Relaxed structures: P63/mcm Ti5Si3(10-10) on R-3c InF3(10-14)

1 cell of Ti5Si3(10-10) on 1 of InF3(10-14), with [0001] along [1-210]; the film is strained by +3.1% and −0.4% in the plane and −1.0% along its normal. The learned potential PET-MAD placed the film on the substrate, for up to three pairs of terminations. DFT then relaxed up to 6 Å on each side of the interface, with the rest of the substrate held and the rest of the film rigid, and the same atoms of each slab alone.

The interface (42 F, 14 In, 12 Si and 20 Ti atoms), relaxed in r2SCAN+rVV10:
88
Lattice="5.0827 0 0 0 7.6715 0 0 0 46.08" pbc="T T F"
F 1.116 3.408 6.978
F 3.954 7.295 7.016
In 0.065 2.79 8.483
In 5.019 6.635 8.493
F 0.828 0.858 8.612
F 4.273 4.696 8.587
F 3.441 2.084 9.401
F 1.65 5.92 9.4
F 0.933 3.143 10.337
F 4.158 6.971 10.352
F 1.75 0.426 11.329
In 2.567 2.33 11.306
F 3.331 4.262 11.323
In 2.513 6.166 11.308
F 4.245 1.588 12.25
F 0.838 5.421 12.25
F 1.673 2.641 13.163
F 3.409 6.476 13.163
In 0 1.873 14.132
F 4.277 3.791 14.132
In 0 5.709 14.132
F 0.805 7.627 14.132
F 3.409 1.105 15.1
F 1.673 4.941 15.1
F 0.868 2.172 15.998
F 4.215 6.008 15.998
In 2.541 1.405 16.966
F 3.347 3.323 16.966
In 2.541 5.24 16.966
F 1.736 7.158 16.966
F 4.215 0.637 17.934
F 0.868 4.473 17.934
F 1.673 1.704 18.833
F 3.409 5.54 18.833
In 0 0.936 19.801
F 4.277 2.854 19.801
In 0 4.772 19.801
F 0.805 6.69 19.801
F 3.409 0.169 20.769
F 1.673 4.004 20.769
F 0.894 1.333 21.618
F 4.188 5.152 21.62
In 2.548 0.576 22.61
In 2.534 4.406 22.629
F 3.43 2.493 22.657
F 1.663 6.324 22.695
F 4.211 7.542 23.55
F 0.938 3.721 23.702
F 1.62 0.948 24.392
F 3.561 4.737 24.377
In 4.539 2.628 25.005
In 0.5 6.545 25.001
F 5.027 4.573 27.133
F 2.502 4.673 27.123
F 1.294 1.788 27.389
F 3.746 7.566 27.383
Ti 1.267 3.742 28.383
Ti 3.774 5.595 28.366
Ti 2.52 0.843 28.802
Ti 5.061 0.847 28.769
Si 3.802 3.017 29.398
Si 1.226 6.331 29.375
Si 1.247 2.338 30.591
Si 3.81 7.021 30.582
Ti 2.522 4.686 30.922
Ti 5.065 4.679 30.936
Ti 3.791 1.726 31.644
Ti 1.257 7.631 31.63
Ti 1.248 2.845 33.087
Si 3.788 3.84 33.098
Si 1.256 5.533 33.097
Ti 3.796 6.529 33.084
Ti 3.791 1.781 34.679
Ti 1.254 7.595 34.675
Ti 2.522 4.688 35.227
Ti 5.064 4.688 35.227
Si 1.251 2.374 35.587
Si 3.796 7 35.588
Si 3.793 3.18 36.971
Si 1.25 6.197 36.969
Ti 2.522 0.852 37.308
Ti 5.064 0.854 37.312
Ti 1.252 3.736 37.871
Ti 3.792 5.641 37.872
Si 1.255 1.747 39.428
Ti 3.794 2.57 39.383
Ti 1.246 6.81 39.381
Si 3.787 7.635 39.429

The strained slab of P63/mcm Ti5Si3(10-10) alone (12 Si and 20 Ti atoms), relaxed in r2SCAN+rVV10:
32
Lattice="5.0827 0 0 0 7.6715 0 0 0 24" pbc="T T F"
Ti 1.297 3.865 6.566
Ti 3.838 5.962 6.569
Si 3.839 3.39 6.923
Si 1.297 6.436 6.913
Ti 0.026 1.077 7.002
Ti 2.567 1.077 7.003
Si 1.296 2.548 8.725
Si 3.838 7.278 8.726
Ti 0.026 4.914 8.916
Ti 2.567 4.913 8.916
Ti 1.296 0.082 9.504
Ti 3.838 2.072 9.507
Ti 1.296 3.083 11.148
Si 3.837 4.072 11.111
Si 1.297 5.757 11.11
Ti 3.838 6.745 11.148
Ti 1.299 0.15 12.704
Ti 3.836 2.009 12.708
Ti 0.026 4.915 13.256
Ti 2.567 4.916 13.256
Si 1.296 2.601 13.616
Si 3.841 7.228 13.617
Si 3.838 3.407 15
Si 1.295 6.424 14.998
Ti 0.026 1.081 15.341
Ti 2.567 1.079 15.337
Ti 1.297 3.963 15.9
Ti 3.837 5.868 15.901
Ti 3.839 2.797 17.412
Ti 1.291 7.038 17.41
Si 3.832 0.191 17.458
Si 1.3 1.974 17.457

The interface (42 F, 14 In, 12 Si and 20 Ti atoms), relaxed in r2SCAN+rVV10:
88
Lattice="5.0827 0 0 0 7.6715 0 0 0 46.08" pbc="T T F"
F 1.116 3.408 6.917
F 3.954 7.295 6.955
In 0.065 2.79 8.422
In 5.019 6.635 8.432
F 4.273 4.696 8.526
F 0.828 0.858 8.551
F 3.441 2.084 9.34
F 1.65 5.92 9.339
F 0.933 3.143 10.276
F 4.158 6.971 10.291
In 2.567 2.33 11.245
In 2.513 6.166 11.247
F 1.75 0.426 11.268
F 3.331 4.262 11.262
F 4.245 1.588 12.189
F 0.838 5.421 12.189
F 1.673 2.641 13.102
F 3.409 6.476 13.102
In 0 1.873 14.071
F 4.277 3.791 14.071
In 0 5.709 14.071
F 0.805 7.627 14.071
F 3.409 1.105 15.039
F 1.673 4.941 15.039
F 0.868 2.172 15.937
F 4.215 6.008 15.937
In 2.541 1.405 16.905
F 3.347 3.323 16.905
In 2.541 5.24 16.905
F 1.736 7.158 16.905
F 4.215 0.637 17.873
F 0.868 4.473 17.873
F 1.673 1.704 18.772
F 3.409 5.54 18.772
In 0 0.936 19.74
F 4.277 2.854 19.74
In 0 4.772 19.74
F 0.805 6.69 19.74
F 3.409 0.169 20.708
F 1.673 4.004 20.708
F 0.915 1.228 21.579
F 4.193 5.067 21.599
F 3.385 2.399 22.46
In 2.594 0.498 22.567
In 2.528 4.261 22.586
F 1.79 6.221 22.73
F 4.324 7.565 23.484
F 0.937 3.567 23.753
F 3.448 4.404 24.415
F 1.798 0.739 24.451
In 0.467 6.92 25.106
In 0.106 4.207 25.616
F 5.027 0.94 26.413
F 2.648 5.824 26.512
F 2.602 2.771 26.593
Si 2.568 2.446 28.225
Si 0.094 4.082 28.215
Ti 0.045 1.284 28.295
Ti 2.627 5.328 28.291
F 3.913 7.126 28.397
Ti 2.589 0.394 29.775
Ti 0.125 6.202 29.794
Ti 1.346 3.302 30.297
Ti 3.882 3.296 30.27
Si 0.11 1.017 30.81
Si 2.592 5.577 30.814
Si 2.611 1.786 32.076
Si 0.08 4.802 32.075
Ti 3.891 7.132 32.447
Ti 1.346 7.132 32.49
Ti 0.075 2.382 33.053
Ti 2.624 4.205 33.057
Si 0.077 0.303 34.596
Ti 2.62 1.336 34.597
Ti 0.073 5.255 34.596
Si 2.616 6.287 34.596
Ti 0.076 2.344 36.167
Ti 2.617 4.241 36.164
Ti 1.347 7.131 36.763
Ti 3.889 7.13 36.764
Si 2.619 1.809 37.039
Si 0.077 4.78 37.038
Si 0.078 0.965 38.589
Si 2.618 5.622 38.582
Ti 1.346 3.295 38.774
Ti 3.888 3.295 38.776
Ti 2.619 0.469 39.198
Ti 0.075 6.12 39.198

The strained slab of P63/mcm Ti5Si3(10-10) alone (12 Si and 20 Ti atoms), relaxed in r2SCAN+rVV10:
32
Lattice="5.0827 0 0 0 7.6715 0 0 0 24" pbc="T T F"
Si 2.609 2.435 6.486
Si 0.092 4.11 6.486
Ti 0.071 1.483 6.558
Ti 2.631 5.063 6.558
Ti 2.62 0.4 8.058
Ti 0.081 6.145 8.058
Ti 1.351 3.272 8.624
Ti 3.892 3.272 8.616
Si 0.079 0.937 8.986
Si 2.622 5.608 8.985
Si 2.623 1.758 10.359
Si 0.079 4.787 10.358
Ti 1.351 7.108 10.723
Ti 3.892 7.108 10.724
Ti 0.081 2.347 11.295
Ti 2.621 4.199 11.294
Si 0.081 0.28 12.858
Ti 2.624 1.313 12.859
Ti 0.077 5.232 12.858
Si 2.62 6.264 12.858
Ti 0.081 2.321 14.429
Ti 2.621 4.219 14.426
Ti 1.351 7.109 15.025
Ti 3.893 7.107 15.026
Si 2.623 1.786 15.301
Si 0.081 4.757 15.3
Si 2.622 5.599 16.844
Si 0.082 0.942 16.851
Ti 1.35 3.272 17.036
Ti 3.892 3.272 17.038
Ti 2.623 0.446 17.46
Ti 0.079 6.098 17.46

The interface (42 F, 14 In, 12 Si and 20 Ti atoms), relaxed in r2SCAN+rVV10:
88
Lattice="5.0827 0 0 0 7.6715 0 0 0 46.08" pbc="T T F"
F 1.116 3.408 7.041
F 3.954 7.295 7.079
In 0.065 2.79 8.546
In 5.019 6.635 8.556
F 0.828 0.858 8.675
F 4.273 4.696 8.65
F 3.441 2.084 9.464
F 1.65 5.92 9.463
F 0.933 3.143 10.4
F 4.158 6.971 10.415
F 1.75 0.426 11.392
In 2.567 2.33 11.369
F 3.331 4.262 11.386
In 2.513 6.166 11.371
F 4.245 1.588 12.313
F 0.838 5.421 12.313
F 1.673 2.641 13.226
F 3.409 6.476 13.226
In 0 1.873 14.194
F 4.277 3.791 14.194
In 0 5.709 14.194
F 0.805 7.627 14.194
F 3.409 1.105 15.163
F 1.673 4.941 15.163
F 0.868 2.172 16.061
F 4.215 6.008 16.061
In 2.541 1.405 17.029
F 3.347 3.323 17.029
In 2.541 5.24 17.029
F 1.736 7.158 17.029
F 4.215 0.637 17.997
F 0.868 4.473 17.997
F 1.673 1.704 18.896
F 3.409 5.54 18.896
In 0 0.936 19.864
F 4.277 2.854 19.864
In 0 4.772 19.864
F 0.805 6.69 19.864
F 3.409 0.169 20.832
F 1.673 4.004 20.832
F 0.812 1.317 21.723
F 4.19 5.003 21.733
F 1.753 6.276 22.478
In 2.49 0.536 22.622
F 3.298 2.437 22.735
In 2.473 4.351 22.765
F 4.194 7.489 23.577
F 1.003 3.481 23.986
F 1.653 0.828 24.486
F 3.622 4.703 24.494
F 1.275 5.815 24.95
In 0.079 7.471 25.366
In 0.117 4.201 25.804
F 4.876 1.889 26.282
F 2.398 2.809 26.607
F 2.322 0.331 27.051
Si 4.853 6.936 27.834
Si 2.38 4.232 27.856
Ti 3.623 1.736 28.042
Ti 1.068 1.772 28.066
Ti 4.927 4.604 28.645
Ti 2.33 6.619 28.679
Si 2.333 0.928 30.21
Si 4.87 2.601 30.181
Ti 2.329 3.556 30.206
Ti 4.87 7.635 30.195
Ti 4.867 4.686 31.739
Ti 2.326 6.531 31.754
Ti 1.06 1.78 32.327
Ti 3.601 1.782 32.327
Si 2.33 4.093 32.687
Si 4.868 7.133 32.686
Si 2.329 0.257 34.057
Si 4.869 3.3 34.055
Ti 1.057 5.614 34.419
Ti 3.599 5.614 34.42
Ti 4.868 0.852 34.976
Ti 2.328 2.705 34.976
Ti 4.868 3.741 36.522
Si 2.328 4.744 36.548
Si 4.869 6.485 36.546
Ti 2.328 7.49 36.523
Ti 4.873 0.821 38.157
Ti 2.328 2.737 38.16
Ti 1.053 5.615 38.658
Ti 3.599 5.618 38.659
Si 2.326 0.252 39.028
Si 4.867 3.309 39.027

The strained slab of P63/mcm Ti5Si3(10-10) alone (12 Si and 20 Ti atoms), relaxed in r2SCAN+rVV10:
32
Lattice="5.0827 0 0 0 7.6715 0 0 0 25.6" pbc="T T F"
Si 2.228 4.261 7.136
Si 4.769 7.304 7.136
Ti 0.957 1.948 7.491
Ti 3.498 1.946 7.494
Ti 4.769 4.851 8.031
Ti 2.227 6.713 8.033
Ti 4.767 0.127 9.637
Si 2.225 1.069 9.606
Si 4.77 2.825 9.605
Ti 2.228 3.767 9.637
Ti 4.769 4.868 11.184
Ti 2.226 6.699 11.185
Ti 0.956 1.947 11.742
Ti 3.498 1.947 11.74
Si 2.229 4.262 12.117
Si 4.767 7.303 12.115
Si 2.227 0.426 13.486
Si 4.768 3.469 13.485
Ti 0.956 5.784 13.849
Ti 3.498 5.784 13.85
Ti 4.767 1.021 14.406
Ti 2.226 2.874 14.406
Ti 4.766 3.91 15.951
Si 2.226 4.913 15.978
Si 4.768 6.654 15.976
Ti 2.227 7.659 15.953
Ti 4.771 0.99 17.587
Ti 2.227 2.906 17.59
Ti 0.951 5.785 18.088
Ti 3.498 5.787 18.089
Si 2.225 0.421 18.458
Si 4.766 3.478 18.457
